Relaxed structures from a DFT study of the Σ33 (714)[11-2] symmetric tilt grain boundary in bcc Nb

They can include metastable forms and reference structures, such as a clean host or a free molecule. Learned potentials proposed many of the starting structures, and made any amorphous part.

One form of the boundary (Nb64), relaxed in r2SCAN:
64
Lattice="8.0917 0 0 0 5.4781 0 0 0 26.3436" pbc="T T T"
Nb 5.78 5.433 0.361
Nb 7.142 2.911 0.529
Nb 0.458 0.601 1.289
Nb 1.785 3.566 1.495
Nb 3.213 1.08 1.986
Nb 4.403 3.82 2.588
Nb 5.898 1.309 2.79
Nb 7.168 4.071 2.782
Nb 2.131 5.239 3.867
Nb 1.101 2.554 4.037
Nb 7.729 0.063 4.808
Nb 6.372 2.631 5.096
Nb 4.988 5.097 5.17
Nb 3.678 2.043 5.428
Nb 2.333 4.409 6.293
Nb 1.01 1.503 6.607
Nb 7.689 3.986 7.093
Nb 6.283 1.035 7.396
Nb 4.982 3.555 7.77
Nb 3.673 0.538 8.192
Nb 2.338 2.979 8.606
Nb 0.96 0.019 9.027
Nb 7.666 2.53 9.427
Nb 6.317 5.023 9.849
Nb 4.981 2.017 10.244
Nb 3.667 4.496 10.665
Nb 2.303 1.506 11.052
Nb 0.931 4.026 11.448
Nb 7.644 0.982 11.844
Nb 6.303 3.503 12.306
Nb 4.972 0.513 12.69
Nb 3.654 3.021 13.128
Nb 2.312 0.045 13.533
Nb 0.949 2.568 13.701
Nb 7.633 4.877 14.461
Nb 6.307 1.912 14.667
Nb 4.879 4.399 15.158
Nb 3.688 1.658 15.76
Nb 0.924 1.407 15.954
Nb 2.194 4.17 15.962
Nb 5.961 0.239 17.039
Nb 6.991 2.924 17.209
Nb 0.363 5.415 17.98
Nb 3.104 0.381 18.342
Nb 1.719 2.847 18.268
Nb 4.414 3.436 18.6
Nb 5.759 1.069 19.465
Nb 7.082 3.976 19.779
Nb 0.402 1.492 20.264
Nb 1.808 4.443 20.568
Nb 3.11 1.923 20.942
Nb 4.418 4.94 21.364
Nb 5.753 2.499 21.777
Nb 7.132 5.459 22.199
Nb 0.426 2.948 22.599
Nb 1.775 0.455 23.021
Nb 3.11 3.461 23.415
Nb 4.424 0.982 23.837
Nb 5.789 3.972 24.223
Nb 7.16 1.452 24.62
Nb 0.448 4.496 25.016
Nb 1.789 1.975 25.478
Nb 3.119 4.965 25.862
Nb 4.437 2.457 26.3

One form of the boundary (Nb62), relaxed in r2SCAN:
62
Lattice="8.0917 0 0 0 5.4781 0 0 0 25.5882" pbc="T T T"
Nb 6.066 3.358 0.001
Nb 7.425 0.854 0.458
Nb 0.667 3.843 0.827
Nb 2.023 1.37 1.227
Nb 3.379 4.374 1.626
Nb 4.713 1.885 1.995
Nb 6.072 4.859 2.452
Nb 7.431 2.36 2.866
Nb 0.7 5.349 3.282
Nb 2.054 2.84 3.672
Nb 3.412 0.431 4.07
Nb 4.755 3.421 4.484
Nb 6.054 0.899 4.802
Nb 7.464 3.888 5.268
Nb 0.707 1.269 5.801
Nb 2.055 4.253 5.943
Nb 3.467 2.092 6.741
Nb 6.235 2.524 7.035
Nb 4.846 5.151 6.968
Nb 2.189 5.263 8.212
Nb 0.8 2.412 8.279
Nb 7.513 4.831 8.506
Nb 6.101 1.514 9.304
Nb 4.753 4.008 9.446
Nb 3.418 1.149 9.979
Nb 2.008 3.638 10.445
Nb 0.709 0.682 10.763
Nb 7.458 3.17 11.177
Nb 6.099 0.101 11.575
Nb 4.746 2.61 11.965
Nb 3.385 5.099 12.381
Nb 2.026 2.12 12.795
Nb 0.667 4.624 13.252
Nb 7.425 1.635 13.622
Nb 6.069 4.109 14.021
Nb 4.713 1.104 14.42
Nb 3.379 3.593 14.789
Nb 2.02 0.619 15.246
Nb 0.661 3.118 15.661
Nb 7.392 0.129 16.076
Nb 6.038 2.639 16.466
Nb 4.68 5.047 16.864
Nb 3.337 2.058 17.278
Nb 2.037 4.579 17.596
Nb 0.627 1.59 18.062
Nb 7.385 4.209 18.595
Nb 6.037 1.225 18.737
Nb 4.625 3.386 19.535
Nb 3.245 0.327 19.762
Nb 1.856 2.954 19.829
Nb 5.902 0.215 21.006
Nb 7.291 3.066 21.073
Nb 0.579 0.647 21.3
Nb 1.991 3.964 22.098
Nb 3.339 1.47 22.24
Nb 4.673 4.329 22.773
Nb 6.083 1.84 23.239
Nb 7.383 4.797 23.557
Nb 0.634 2.308 23.971
Nb 1.992 5.378 24.37
Nb 3.346 2.868 24.759
Nb 4.707 0.379 25.175

One form of the boundary (Nb62), relaxed in r2SCAN:
62
Lattice="8.0917 0 0 0 5.4781 0 0 0 25.5405" pbc="T T T"
Nb 6.485 4.673 0.025
Nb 7.808 2.214 0.425
Nb 1.056 5.23 0.803
Nb 2.425 2.716 1.197
Nb 3.813 0.261 1.595
Nb 5.152 3.212 2.043
Nb 6.483 0.729 2.446
Nb 7.809 3.709 2.89
Nb 1.058 1.205 3.285
Nb 2.419 4.17 3.469
Nb 3.826 1.851 4.199
Nb 5.149 4.819 4.414
Nb 6.575 2.335 4.904
Nb 7.768 5.074 5.524
Nb 1.172 2.569 5.722
Nb 2.437 5.336 5.721
Nb 5.502 1.028 6.785
Nb 4.476 3.815 6.958
Nb 3.013 1.328 7.736
Nb 1.658 3.89 8.025
Nb 0.271 0.87 8.11
Nb 7.055 3.284 8.365
Nb 5.717 0.18 9.198
Nb 4.39 2.747 9.544
Nb 2.979 5.247 10.01
Nb 1.57 2.297 10.331
Nb 0.27 4.805 10.717
Nb 7.06 1.774 11.102
Nb 5.711 4.223 11.529
Nb 4.34 1.262 11.949
Nb 2.96 3.788 12.347
Nb 1.607 0.805 12.795
Nb 0.283 3.264 13.195
Nb 7.035 0.248 13.573
Nb 5.666 2.762 13.967
Nb 4.279 5.217 14.365
Nb 2.94 2.266 14.813
Nb 1.609 4.749 15.217
Nb 0.282 1.769 15.66
Nb 7.033 4.273 16.055
Nb 5.672 1.308 16.239
Nb 4.265 3.628 16.969
Nb 2.942 0.659 17.184
Nb 1.516 3.143 17.674
Nb 0.323 0.405 18.294
Nb 5.654 0.142 18.491
Nb 6.92 2.91 18.492
Nb 2.59 4.45 19.555
Nb 3.615 1.663 19.728
Nb 5.078 4.15 20.506
Nb 6.433 1.588 20.795
Nb 7.821 4.608 20.881
Nb 1.037 2.194 21.135
Nb 2.374 5.298 21.968
Nb 3.702 2.731 22.314
Nb 5.112 0.231 22.78
Nb 6.521 3.181 23.101
Nb 7.822 0.673 23.487
Nb 1.032 3.704 23.872
Nb 2.38 1.255 24.299
Nb 3.751 4.216 24.719
Nb 5.132 1.691 25.117

One form of the boundary (Nb122), relaxed in r2SCAN:
122
Lattice="8.0917 5.4781 0 -8.0917 5.4781 0 0 0 25.1847" pbc="T T T"
Nb 6.476 4.831 0.004
Nb -1.672 4.86 0.075
Nb -0.264 7.86 0.437
Nb -0.327 2.34 0.467
Nb 1.032 5.366 0.78
Nb -7.002 5.318 0.927
Nb 2.408 2.816 1.177
Nb 2.427 8.356 1.311
Nb 3.781 5.897 1.543
Nb -4.325 5.863 1.759
Nb -2.963 8.845 1.981
Nb -3.03 3.369 2.109
Nb 6.456 6.346 2.447
Nb -1.641 6.36 2.443
Nb -0.329 3.821 2.859
Nb -0.217 9.362 2.942
Nb 1.067 1.297 3.278
Nb 1.055 6.808 3.252
Nb 2.376 4.265 3.364
Nb -5.659 4.423 4.052
Nb 3.746 7.449 4.244
Nb 5.102 4.946 4.33
Nb -4.279 7.476 4.262
Nb -2.959 4.976 4.47
Nb -1.596 7.992 4.764
Nb -1.565 2.387 4.856
Nb -0.317 5.065 5.402
Nb -0.206 10.602 5.562
Nb 1.115 2.473 5.656
Nb 2.411 5.258 5.675
Nb 0.983 7.918 5.733
Nb 5.531 6.488 6.702
Nb -3.727 3.802 6.753
Nb -2.31 6.582 6.769
Nb 4.513 3.741 6.855
Nb -5.055 6.39 6.953
Nb 3.034 6.709 7.659
Nb 1.665 9.314 7.787
Nb 1.743 3.668 7.902
Nb 0.282 0.774 8.042
Nb 0.343 6.233 8.086
Nb -1.035 3.205 8.254
Nb -0.989 8.705 8.386
Nb -2.373 5.533 9.056
Nb 5.703 5.551 9.12
Nb -3.711 8.033 9.289
Nb -3.692 2.654 9.398
Nb -5.099 5.162 9.687
Nb 3.008 5.084 9.9
Nb 1.608 2.13 10.131
Nb 1.627 7.659 10.249
Nb 0.299 4.636 10.552
Nb 0.319 10.14 10.591
Nb -1.034 1.642 10.992
Nb -0.998 7.151 10.977
Nb -2.378 4.1 11.357
Nb 5.723 4.117 11.435
Nb -3.73 6.627 11.706
Nb 4.358 6.605 11.882
Nb -5.084 3.643 12.191
Nb 2.978 3.617 12.176
Nb -6.476 6.126 12.597
Nb 1.672 6.096 12.667
Nb 0.264 3.097 13.03
Nb 0.327 8.617 13.06
Nb -1.032 5.59 13.372
Nb 7.002 5.638 13.519
Nb -2.408 8.14 13.769
Nb -2.427 2.601 13.904
Nb -3.781 5.06 14.135
Nb 4.325 5.093 14.351
Nb 2.963 2.111 14.573
Nb 3.03 7.588 14.701
Nb -6.456 4.611 15.039
Nb 1.641 4.596 15.036
Nb 0.217 1.595 15.535
Nb 0.329 7.135 15.451
Nb -1.055 4.148 15.844
Nb -1.067 9.659 15.87
Nb -2.376 6.692 15.956
Nb 5.659 6.533 16.645
Nb -3.746 3.507 16.836
Nb 4.279 3.48 16.854
Nb -5.102 6.01 16.922
Nb 2.959 5.98 17.062
Nb 1.596 2.964 17.356
Nb 1.565 8.569 17.448
Nb 0.317 5.891 17.994
Nb 0.206 0.354 18.155
Nb -1.115 8.483 18.248
Nb -0.983 3.038 18.326
Nb -2.411 5.698 18.268
Nb -5.531 4.468 19.294
Nb 3.727 7.154 19.345
Nb 2.31 4.375 19.361
Nb -4.513 7.216 19.447
Nb 5.055 4.567 19.545
Nb -3.034 4.247 20.252
Nb -1.665 1.642 20.379
Nb -1.743 7.288 20.494
Nb -0.282 10.182 20.635
Nb -0.343 4.723 20.678
Nb 1.035 7.752 20.846
Nb 0.989 2.251 20.979
Nb 2.373 5.423 21.649
Nb -5.703 5.406 21.713
Nb 3.711 2.924 21.881
Nb 3.692 8.302 21.991
Nb 5.099 5.794 22.28
Nb -3.008 5.873 22.493
Nb -1.608 8.826 22.724
Nb -1.627 3.297 22.842
Nb -0.299 6.32 23.145
Nb -0.319 0.816 23.183
Nb 0.998 3.806 23.569
Nb 1.034 9.314 23.585
Nb 2.378 6.856 23.95
Nb -5.723 6.84 24.027
Nb 3.73 4.33 24.298
Nb -4.358 4.351 24.475
Nb -2.978 7.339 24.768
Nb 5.084 7.313 24.783

One form of the boundary (Nb126), relaxed in r2SCAN:
126
Lattice="8.0917 0 0 0 10.9562 0 0 0 25.9869" pbc="T T T"
Nb 0.971 1.412 0.266
Nb 0.952 6.795 0.33
Nb 2.321 9.782 0.517
Nb 2.222 4.295 0.567
Nb 3.673 7.462 1.346
Nb 3.614 1.999 1.389
Nb 4.967 5.024 1.627
Nb 4.985 10.508 1.61
Nb 6.431 7.928 1.711
Nb 6.294 2.588 1.856
Nb 7.714 10.915 1.978
Nb 7.724 5.152 2.65
Nb 1.09 7.917 2.77
Nb 0.875 2.502 2.925
Nb 2.342 5.206 2.902
Nb 2.119 10.691 2.911
Nb 5.86 1.22 3.967
Nb 5.869 6.711 4.007
Nb 7.135 9.456 3.983
Nb 4.651 3.882 4.172
Nb 4.389 9.321 4.177
Nb 3.183 1.143 4.734
Nb 3.233 6.644 4.837
Nb 1.838 3.666 5.156
Nb 1.776 9.095 5.275
Nb 0.447 0.662 5.418
Nb 0.511 6.156 5.38
Nb 7.221 3.131 5.693
Nb 7.175 8.448 6.284
Nb 5.821 0.054 6.361
Nb 5.85 5.511 6.409
Nb 4.522 2.562 6.667
Nb 4.476 8.035 6.837
Nb 3.14 5.042 7.166
Nb 3.135 10.576 7.194
Nb 1.755 2.109 7.502
Nb 1.832 7.545 7.632
Nb 0.463 4.572 7.931
Nb 0.465 10.114 8.067
Nb 7.189 1.604 8.326
Nb 7.227 7.006 8.489
Nb 5.853 4.04 8.747
Nb 5.832 9.572 8.849
Nb 4.458 1.117 9.15
Nb 4.482 6.542 9.248
Nb 3.13 3.569 9.556
Nb 3.141 9.075 9.655
Nb 1.772 0.594 9.999
Nb 1.818 6.044 10.066
Nb 0.431 3.065 10.395
Nb 0.477 8.539 10.483
Nb 7.153 0.099 10.809
Nb 7.189 5.54 10.873
Nb 5.767 2.613 11.198
Nb 5.834 8.075 11.286
Nb 4.441 10.533 11.635
Nb 4.449 5.037 11.664
Nb 3.102 2.057 12.05
Nb 3.158 7.525 12.118
Nb 1.832 10.015 12.444
Nb 1.807 4.574 12.469
Nb 0.394 1.623 12.722
Nb 0.479 7.034 12.928
Nb 7.139 4.162 13.323
Nb 7.121 9.544 13.26
Nb 5.771 1.174 13.51
Nb 5.87 6.661 13.561
Nb 4.419 3.494 14.339
Nb 4.478 8.957 14.382
Nb 3.106 0.448 14.604
Nb 3.125 5.932 14.62
Nb 1.661 3.029 14.704
Nb 1.797 8.368 14.85
Nb 0.377 0.041 14.971
Nb 0.368 5.805 15.643
Nb 7.002 3.039 15.763
Nb 5.973 0.265 15.904
Nb 5.75 5.75 15.895
Nb 7.217 8.454 15.918
Nb 0.957 1.5 16.976
Nb 2.223 4.245 17.001
Nb 2.232 9.736 16.96
Nb 3.703 1.635 17.171
Nb 3.441 7.074 17.165
Nb 4.909 9.814 17.727
Nb 4.859 4.312 17.83
Nb 6.254 7.29 18.15
Nb 6.316 1.861 18.268
Nb 7.581 4.801 18.373
Nb 7.645 10.294 18.411
Nb 0.87 7.825 18.686
Nb 0.917 2.509 19.277
Nb 2.242 5.445 19.403
Nb 2.271 10.902 19.355
Nb 3.57 8.394 19.66
Nb 3.616 2.922 19.831
Nb 4.957 0.381 20.187
Nb 4.951 5.914 20.16
Nb 6.337 8.847 20.495
Nb 6.26 3.412 20.626
Nb 7.628 6.384 20.924
Nb 7.627 0.842 21.06
Nb 0.903 9.353 21.319
Nb 0.865 3.95 21.482
Nb 2.239 6.917 21.741
Nb 2.259 1.384 21.842
Nb 3.633 9.839 22.143
Nb 3.609 4.414 22.241
Nb 4.962 7.387 22.55
Nb 4.95 1.881 22.649
Nb 6.32 10.362 22.992
Nb 6.273 4.912 23.059
Nb 7.661 7.891 23.389
Nb 7.614 2.418 23.477
Nb 0.938 10.857 23.803
Nb 0.902 5.416 23.867
Nb 2.325 8.343 24.191
Nb 2.258 2.881 24.279
Nb 3.651 0.423 24.629
Nb 3.642 5.92 24.657
Nb 4.989 8.899 25.043
Nb 4.933 3.431 25.111
Nb 6.26 0.942 25.438
Nb 6.284 6.383 25.463
Nb 7.698 9.333 25.716
Nb 7.613 3.922 25.922

The cleaved cell (Nb62), relaxed in r2SCAN:
62
Lattice="8.0917 0 0 0 5.4781 0 0 0 38.5882" pbc="T T F"
Nb 1.963 5.075 7.129
Nb 0.67 2.137 7.43
Nb 7.487 4.655 7.699
Nb 6.157 1.637 8.051
Nb 4.822 4.122 8.427
Nb 3.437 1.101 8.783
Nb 2.059 3.637 9.28
Nb 0.696 0.657 9.691
Nb 7.42 3.159 10.076
Nb 6.084 0.158 10.466
Nb 4.761 2.62 10.848
Nb 3.433 5.111 11.25
Nb 2.066 2.137 11.669
Nb 0.696 4.65 12.147
Nb 7.436 1.666 12.512
Nb 6.076 4.149 12.909
Nb 4.728 1.144 13.308
Nb 3.4 3.618 13.675
Nb 2.04 0.645 14.115
Nb 0.681 3.141 14.535
Nb 7.402 0.153 14.969
Nb 6.057 2.665 15.348
Nb 4.696 5.069 15.753
Nb 3.35 2.081 16.149
Nb 2.052 4.609 16.459
Nb 0.638 1.615 16.945
Nb 7.395 4.246 17.481
Nb 6.042 1.252 17.62
Nb 4.623 3.41 18.428
Nb 3.243 0.352 18.635
Nb 1.859 2.981 18.703
Nb 5.905 0.242 19.885
Nb 7.289 3.091 19.953
Nb 0.577 0.671 20.16
Nb 1.996 3.991 20.968
Nb 3.349 1.507 21.108
Nb 4.684 4.355 21.643
Nb 6.098 1.87 22.129
Nb 7.396 4.82 22.439
Nb 0.65 2.33 22.836
Nb 2.011 5.404 23.24
Nb 3.356 2.893 23.619
Nb 4.726 0.402 24.053
Nb 6.086 3.384 24.474
Nb 7.446 0.879 24.913
Nb 0.682 3.883 25.28
Nb 2.03 1.41 25.679
Nb 3.39 4.405 26.077
Nb 4.742 1.911 26.441
Nb 6.112 4.876 26.92
Nb 7.479 2.372 27.338
Nb 0.715 5.359 27.74
Nb 2.038 2.897 28.122
Nb 3.374 0.42 28.513
Nb 4.742 3.396 28.897
Nb 6.105 0.898 29.308
Nb 7.483 3.84 29.805
Nb 0.776 1.383 30.161
Nb 2.111 4.376 30.537
Nb 3.441 1.916 30.889
Nb 4.716 4.876 31.158
Nb 6.009 2.336 31.459
